Relaxed structures: R-3m Bi3Se4(0001) on R-3m CdCl2(0001)

3 cells of Bi3Se4(0001) on 4 of CdCl2(0001), with [1-100] along [1-210]; the film is strained by +2.5% and +2.5% in the plane and −4.0% along its normal. The learned potential PET-MAD placed the film on the substrate, for up to three pairs of terminations. DFT then relaxed up to 6 Å on each side of the interface, with the rest of the substrate held and the rest of the film rigid, and the same atoms of each slab alone.

The interface (9 Bi, 16 Cd, 32 Cl and 12 Se atoms), relaxed in r2SCAN+rVV10:
69
Lattice="7.6803 0 0 -3.8401 6.6513 0 0 0 48" pbc="T T F"
Cl 1.917 1.107 7.428
Cl 5.757 1.107 7.428
Cl -0.003 4.432 7.428
Cl 3.837 4.432 7.428
Cd 1.918 3.325 8.871
Cd 5.758 3.325 8.871
Cd -0.002 6.651 8.871
Cd 3.838 6.651 8.871
Cl -0.003 2.217 10.306
Cl 3.838 2.217 10.306
Cl -1.923 5.542 10.306
Cl 1.918 5.542 10.306
Cl 0 0 13.268
Cl 3.84 0 13.268
Cl -1.92 3.326 13.268
Cl 1.92 3.326 13.268
Cd 0 2.217 14.708
Cd 3.84 2.217 14.708
Cd -1.92 5.543 14.708
Cd 1.92 5.543 14.708
Cl 1.92 1.109 16.147
Cl 5.76 1.109 16.147
Cl 0 4.434 16.147
Cl 3.84 4.434 16.147
Cl 0 2.217 19.06
Cl 3.84 2.217 19.06
Cl -1.92 5.543 19.06
Cl 1.92 5.543 19.06
Cd 1.92 1.109 20.5
Cd 5.76 1.109 20.5
Cd 0 4.434 20.5
Cd 3.84 4.434 20.5
Cl 0 0 21.939
Cl 3.84 0 21.939
Cl -1.92 3.326 21.939
Cl 1.92 3.326 21.939
Cl 1.936 1.109 24.868
Cl 5.757 1.12 24.867
Cl 0.003 4.435 24.879
Cl 3.836 4.424 24.867
Cd 0.003 0.001 26.276
Cd 3.828 0.004 26.313
Cd 1.935 3.338 26.314
Cd 5.767 3.311 26.312
Cl 0.043 2.21 27.723
Cl -1.944 5.512 27.723
Cl 1.91 5.582 27.725
Cl 3.844 2.217 27.763
Se 2.595 0.022 31
Se 6.364 2.201 31.001
Se 2.592 4.377 30.999
Bi 3.851 2.201 32.349
Bi 0.012 4.418 32.29
Bi -3.828 6.635 32.287
Se 1.263 2.197 34.216
Se -2.539 4.437 34.217
Se 1.303 6.61 34.215
Bi -1.269 2.198 35.773
Bi 2.571 4.415 35.773
Bi -1.269 6.632 35.773
Se 3.848 2.197 37.336
Se 0.008 4.414 37.336
Se 3.848 6.631 37.336
Bi 1.291 2.193 39.258
Bi 5.131 4.41 39.258
Bi 1.291 6.627 39.258
Se 6.409 2.191 40.577
Se 2.569 4.408 40.577
Se -1.271 6.625 40.577

The strained slab of R-3m Bi3Se4(0001) alone (9 Bi and 12 Se atoms), relaxed in r2SCAN+rVV10:
21
Lattice="7.6803 0 0 -3.8401 6.6513 0 0 0 23.04" pbc="T T F"
Se -1.269 2.202 6.717
Se 2.569 4.418 6.718
Se -1.267 6.632 6.718
Bi 3.852 2.201 8.038
Bi 0.014 4.417 8.04
Bi -3.826 6.635 8.037
Se 1.289 2.194 9.96
Se 5.128 4.414 9.959
Se 1.291 6.631 9.958
Bi 6.41 2.196 11.519
Bi 2.57 4.413 11.519
Bi -1.27 6.63 11.519
Se 3.847 2.195 13.082
Se 0.007 4.412 13.082
Se 3.847 6.629 13.082
Bi 1.29 2.191 15.004
Bi 5.13 4.408 15.004
Bi 1.29 6.625 15.004
Se 6.408 2.189 16.323
Se 2.568 4.406 16.323
Se -1.272 6.623 16.323
